Relaxed structures: In0.8125Ga0.1875As0.875Sb0.125/AlAs0.125Sb0.875 on InAs(001)

Each layer is strained to the substrate's lattice, and an alloy is one quasirandom cell.

A superlattice of the two layers (Al24As25Ga5In19Sb23), relaxed in r2SCAN:
96
Lattice="8.6069 0 0 0 8.6069 0 0 0 36.4449" pbc="T T T"
In 4.288 4.228 0.644
In 4.302 0.065 0.711
In 0.007 4.337 0.782
In 8.598 8.568 0.855
As 2.197 4.362 2.247
As 6.404 4.349 2.262
As 2.196 8.54 2.308
As 6.401 8.55 2.326
Ga 2.264 6.424 3.626
Ga 6.325 6.436 3.645
In 2.158 2.175 3.749
In 6.444 2.159 3.819
Sb 0.008 6.426 5.041
As 4.279 6.42 5.088
As 0.036 2.179 5.296
As 4.263 2.17 5.309
In 4.194 8.539 6.695
In 0.127 0.011 6.762
In 4.274 4.354 6.79
In 0.024 4.294 6.856
Sb 6.446 0.007 8.309
As 6.438 4.295 8.317
As 2.165 4.395 8.409
As 2.175 8.503 8.413
Ga 2.156 6.438 9.837
In 2.162 2.153 9.871
In 6.46 6.368 9.907
In 6.447 2.239 9.955
As 0.119 6.43 11.288
As 4.192 6.43 11.286
As 4.283 2.175 11.444
As 0.021 2.173 11.451
In 0.036 4.368 12.941
In 4.27 4.356 12.92
In 0.023 8.542 12.881
In 4.281 8.556 12.859
As 6.443 4.414 14.45
As 2.166 8.515 14.431
As 6.441 8.496 14.386
As 2.167 4.402 14.49
Ga 2.229 6.474 15.846
Ga 6.375 6.486 15.847
In 2.161 2.141 15.876
In 6.449 2.121 15.859
Sb 0.011 6.48 17.329
As 4.288 6.488 17.268
As 0.009 2.12 17.406
As 4.3 2.131 17.408
Al 4.299 4.332 18.599
Al 0.002 4.193 18.736
Al 4.219 8.594 18.702
Al 0.106 0.104 18.834
As 2.206 0.038 20.212
Sb 6.421 0.026 20.222
Sb 2.198 4.29 20.216
Sb 6.408 4.278 20.216
Al 2.167 6.572 21.618
Al 2.28 2.061 21.719
Al 6.45 6.458 21.717
Al 6.316 2.148 21.814
Sb 0.016 2.14 23.191
As 4.276 2.134 23.249
Sb 0.029 6.474 23.21
Sb 4.282 6.47 23.23
Al 4.3 0.099 24.7
Al 4.285 4.203 24.68
Al 0.016 4.299 24.748
Al 0.001 0.011 24.771
Sb 2.169 0.014 26.291
Sb 6.436 0.016 26.289
Sb 2.169 4.292 26.29
Sb 6.438 4.293 26.289
Al 2.166 6.456 27.839
Al 6.456 2.139 27.873
Al 2.152 2.154 27.85
Al 6.44 6.473 27.861
Sb 0.017 2.133 29.413
Sb 4.287 2.134 29.414
Sb 0.016 6.477 29.427
Sb 4.287 6.479 29.43
Al 4.297 4.298 30.938
Al 0.11 0.025 31.034
Al 4.199 0.012 31.022
Al 0.005 4.285 30.952
As 2.165 0.039 32.487
Sb 6.448 0.035 32.474
Sb 2.16 4.28 32.505
Sb 6.444 4.264 32.497
Al 2.152 6.575 33.887
Al 2.237 2.05 34.023
Al 6.461 6.464 33.969
Al 6.35 2.133 34.111
Sb 4.286 6.48 35.442
Sb 0.01 2.119 35.539
As 4.274 2.117 35.474
Sb 0.021 6.486 35.462
